Relaxed structures from a DFT study of interstitial O in amorphous In-Ga-Zn oxide (In:Ga:Zn = 1:1:2)

They can include metastable forms and reference structures, such as a clean host or a free molecule. Learned potentials proposed many of the starting structures, and made any amorphous part.

A periodic cell (Ga18In18O91Zn36, charge -2), relaxed in r2SCAN:
163
Lattice="12.8336 0 0 0 12.8336 0 0 0 12.8336" pbc="T T T"
O 2.197 12.554 0.041
O 11.444 5.424 0.134
Zn 4.911 7.92 0.129
O 7.853 9.375 0.114
Zn 5.714 12.404 0.087
O 8.105 5.971 0.167
O 3.073 7.179 0.156
O 7.582 12.758 0.633
O 12.181 12.73 0.726
Ga 8.215 1.701 1.144
Zn 8.117 7.655 1.069
O 3.853 1.972 1.186
Zn 3.068 11.125 1.239
O 0.644 7.134 1.306
O 10.128 7.869 1.254
O 1.594 9.998 1.342
Ga 2.28 1.032 1.412
O 10.021 1.458 1.369
Zn 7.961 10.921 1.368
O 0.978 2.303 1.48
O 5.516 4.646 1.536
Ga 2.209 6.177 1.508
O 9.94 10.705 1.463
O 4.85 11.519 1.562
In 11.591 6.505 1.95
O 5.475 7.835 1.937
In 10.802 12.511 2.201
Zn 4.111 3.51 2.299
Zn 10.413 9.235 2.634
O 2.568 4.767 2.692
Zn 0.736 3.577 2.834
O 7.801 2.18 2.867
In 6.271 6.011 2.863
O 7.984 7.119 2.909
Zn 1.083 8.75 2.856
O 2.632 7.486 3.028
O 2.528 12.83 2.954
O 7.078 10.614 3.071
O 12.112 4.948 3.206
Ga 4.334 8.158 3.319
O 12.011 8.416 3.269
Ga 5.337 11.14 3.296
O 9.264 12.463 3.65
Zn 1.068 11.866 3.665
O 12.134 12.515 3.821
Zn 6.492 2.917 3.999
O 4.19 9.846 3.99
O 4.603 2.747 4.1
Zn 3.709 0.882 4.277
O 9.36 9.412 4.294
Ga 8.416 10.984 4.28
O 4.832 6.648 4.365
O 1.094 10.111 4.417
In 9.064 1.534 4.473
O 7.005 4.83 4.515
Ga 8.438 7.825 4.525
In 2.877 5.791 4.554
O 5.244 12.478 4.557
O 0.818 3.455 4.771
Zn 12.021 9.479 4.888
Ga 12.577 4.948 5.013
O 9.747 6.563 4.978
O 0.987 6.357 5.122
Ga 8.769 5.034 5.272
O 9.293 3.34 5.425
Zn 2.751 9.965 5.424
O 7.18 1.564 5.601
O 7.006 7.822 5.642
Ga 11.691 12.6 5.62
O 7.714 11.401 5.929
Ga 6.445 12.762 5.941
O 3.034 1.431 5.994
O 10.288 0.842 6.066
O 11.153 10.866 6.052
Zn 1.232 2.226 6.168
O 3.806 4.981 6.24
In 4.354 2.93 6.348
In 6.034 5.891 6.292
O 0.411 0.438 6.371
O 2.715 8.239 6.42
O 12.159 8.198 6.4
O 11.657 5.057 6.586
Zn 10.748 6.804 6.657
Ga 1.008 7.425 6.667
O 2.894 11.485 6.671
Zn 7.859 2.926 6.907
Zn 6.949 9.294 6.875
O 8.114 5.451 6.969
O 6.104 3.753 7.137
Zn 9.406 11.249 7.157
O 5.108 9.698 7.274
Zn 11.967 9.775 7.574
Ga 1.493 12.368 7.556
O 5.679 12.634 7.616
Ga 4.078 8.211 7.719
O 8.614 9.573 7.668
Ga 4.367 11.324 7.7
O 1.397 3.329 7.797
Zn 10.362 1.472 7.945
O 1.355 6.131 7.907
Zn 2.804 4.784 7.965
O 5.338 6.909 8.012
Zn 12.676 4.406 8.126
O 0.542 10.942 8.106
O 8.967 2.881 8.479
O 3.928 3.011 8.496
O 10.111 6.854 8.523
O 10.067 12.396 8.55
In 8.951 5.056 8.824
O 0.497 8.304 8.828
O 11.789 2.369 8.86
O 1.759 0.463 9.175
O 11.022 9.636 9.249
Zn 2.262 2.396 9.26
In 5.678 3.619 9.314
O 3.213 8.479 9.327
In 9.13 8.647 9.405
Ga 1.891 7.092 9.476
O 4.101 11.517 9.52
Zn 1.019 10.014 9.637
O 3.066 5.649 9.743
In 5.791 0 9.807
O 6.696 1.835 9.777
Zn 12.717 1.054 9.935
O 7.071 5.07 9.87
O 12.304 5.208 9.939
Zn 6.1 6.838 9.884
In 11.802 7.316 9.885
Ga 10.805 11.405 9.909
O 7.172 8.49 10.112
Zn 11.385 3.536 10.413
In 8.496 2.483 10.641
Zn 3.755 9.898 10.588
O 12.332 12.121 10.635
O 9.63 4.32 10.722
Zn 2.777 0.134 10.941
O 0.877 7.143 11.096
O 10.109 7.645 11.124
O 6.865 11.534 11.057
O 2.44 2.171 11.187
O 9.57 10.757 11.151
O 9.691 0.946 11.271
O 1.917 10.184 11.289
O 4.962 3.826 11.419
Ga 6.788 9.699 11.439
O 4.688 0.442 11.563
O 12.391 2.344 11.557
In 3.564 5.449 11.681
O 5.431 6.488 11.711
Zn 8.564 12.319 11.709
Zn 0.179 5.48 11.909
O 5.026 9.558 11.953
Zn 4.204 2.242 12.144
Zn 9.778 5.793 12.105
O 12.285 9.534 12.325
Zn 1.159 2.93 12.466
In 6.597 4.715 12.491
In 10.248 9.314 12.518
In 0.384 11.397 12.46
Zn 11.16 1.305 12.603
O 7.634 2.811 12.605
In 1.299 8.514 12.623
O 1.852 4.793 12.767

A periodic cell (Ga18In18O91Zn36, charge -2), relaxed in HSE06:
163
Lattice="12.8336 0 0 0 12.8336 0 0 0 12.8336" pbc="T T T"
O 11.433 5.429 0.128
O 3.077 7.169 0.143
Zn 4.915 7.931 0.098
O 7.829 9.407 0.093
O 2.239 12.52 0.054
O 8.077 5.989 0.164
Zn 5.506 0.101 0.492
O 7.482 0.005 0.641
O 12.156 12.719 0.723
O 4.071 1.806 1.147
Zn 8.116 7.683 1.058
Zn 3.128 11.016 1.123
Ga 8.223 1.744 1.158
O 10.139 7.871 1.244
O 0.661 7.095 1.3
O 1.633 9.945 1.33
Zn 7.898 10.956 1.344
Ga 2.405 0.97 1.429
O 10.013 1.444 1.373
O 1.171 2.294 1.45
Ga 2.235 6.157 1.487
O 9.889 10.705 1.505
O 5.552 4.627 1.55
O 4.814 11.562 1.646
In 11.606 6.51 1.935
O 5.469 7.816 1.915
In 10.778 12.491 2.202
Zn 4.181 3.437 2.268
O 2.622 4.726 2.644
Zn 10.395 9.221 2.648
Zn 0.765 3.548 2.792
O 7.811 2.189 2.886
In 6.296 6.011 2.851
O 7.981 7.142 2.907
Zn 1.099 8.742 2.856
O 2.531 0.061 3.033
O 2.648 7.455 3.014
O 7.069 10.659 3.079
O 12.126 4.931 3.162
Ga 4.345 8.134 3.308
O 12.02 8.425 3.266
Ga 5.326 11.134 3.355
Zn 1.08 11.894 3.698
O 9.268 12.478 3.674
O 12.109 12.441 3.807
Zn 6.517 2.927 4.047
O 4.217 9.805 4.01
O 4.618 2.747 4.102
O 4.849 6.62 4.333
O 9.336 9.416 4.296
Ga 8.412 10.998 4.285
Zn 3.736 0.878 4.352
O 1.126 10.112 4.406
In 9.067 1.534 4.495
O 7.012 4.849 4.518
In 2.923 5.743 4.488
Ga 8.428 7.831 4.533
O 5.252 12.462 4.621
O 0.767 3.37 4.717
Zn 12.057 9.496 4.899
Ga 12.579 4.882 4.97
O 9.733 6.574 4.998
O 1.027 6.26 5.066
Ga 8.764 5.046 5.282
O 9.268 3.35 5.418
Zn 2.773 9.973 5.433
O 7.195 1.549 5.622
O 6.979 7.814 5.624
Ga 11.681 12.575 5.609
O 7.729 11.399 5.943
O 10.345 0.891 6.045
O 3.056 1.467 6.045
Ga 6.466 12.752 5.992
O 11.165 10.85 6.08
Zn 1.228 2.203 6.15
O 3.768 5.009 6.232
O 0.44 0.391 6.303
In 6.041 5.907 6.289
In 4.327 2.988 6.362
O 2.736 8.225 6.381
O 12.222 8.175 6.389
O 11.673 5.025 6.544
Ga 1.055 7.375 6.537
Zn 10.797 6.783 6.649
O 2.93 11.504 6.661
Zn 7.848 2.943 6.903
Zn 6.911 9.282 6.87
O 8.105 5.449 6.977
O 6.089 3.771 7.12
Zn 9.429 11.166 7.211
O 5.091 9.716 7.327
Ga 1.49 12.337 7.522
O 8.605 9.482 7.612
Zn 12.009 9.706 7.626
Ga 4.063 8.213 7.716
Ga 4.363 11.349 7.741
O 5.693 12.632 7.661
O 1.386 3.351 7.761
Zn 10.336 1.474 7.942
O 1.294 6.24 7.917
Zn 2.728 4.852 7.963
O 5.337 6.924 7.995
Zn 12.595 4.299 8.119
O 0.597 10.891 8.066
O 8.947 2.891 8.485
O 3.913 3.106 8.497
O 10.133 6.808 8.525
O 10.01 12.431 8.558
In 8.937 5.044 8.822
O 11.783 2.357 8.864
O 0.348 8.389 9.027
O 1.738 0.463 9.121
Zn 2.285 2.361 9.184
O 10.886 9.758 9.203
In 5.677 3.636 9.3
O 3.179 8.509 9.293
In 9.138 8.596 9.357
Ga 1.826 7.191 9.471
O 4.061 11.581 9.557
O 3.017 5.734 9.711
O 6.664 1.863 9.801
Zn 0.77 10.169 9.781
Zn 12.743 1.028 9.928
O 7.067 5.067 9.851
O 12.309 5.14 9.947
Zn 6.117 6.848 9.873
In 11.781 7.196 9.941
Ga 10.739 11.474 9.94
In 5.835 12.816 9.854
O 7.219 8.459 10.123
Zn 11.364 3.496 10.445
In 8.457 2.51 10.649
Zn 3.704 9.903 10.562
O 12.395 12.036 10.584
O 9.618 4.319 10.719
O 7.04 11.453 10.775
Zn 2.839 0.078 10.898
O 2.442 2.102 11.134
O 0.883 7.091 11.135
O 10.112 7.668 11.119
O 9.645 0.984 11.278
O 1.901 10.194 11.328
O 9.683 10.9 11.328
O 4.939 3.871 11.403
Ga 6.789 9.727 11.393
O 4.743 0.447 11.588
O 12.395 2.297 11.56
In 3.538 5.499 11.62
O 5.421 6.487 11.692
Zn 8.486 12.358 11.732
Zn 0.197 5.439 11.94
O 5.026 9.551 11.891
Zn 4.183 2.267 12.039
Zn 9.754 5.79 12.122
Zn 1.19 2.87 12.429
O 12.293 9.544 12.372
In 6.569 4.738 12.496
In 10.254 9.335 12.53
In 0.393 11.395 12.511
Zn 11.128 1.281 12.596
O 7.628 2.853 12.621
In 1.279 8.491 12.618
O 1.884 4.752 12.733
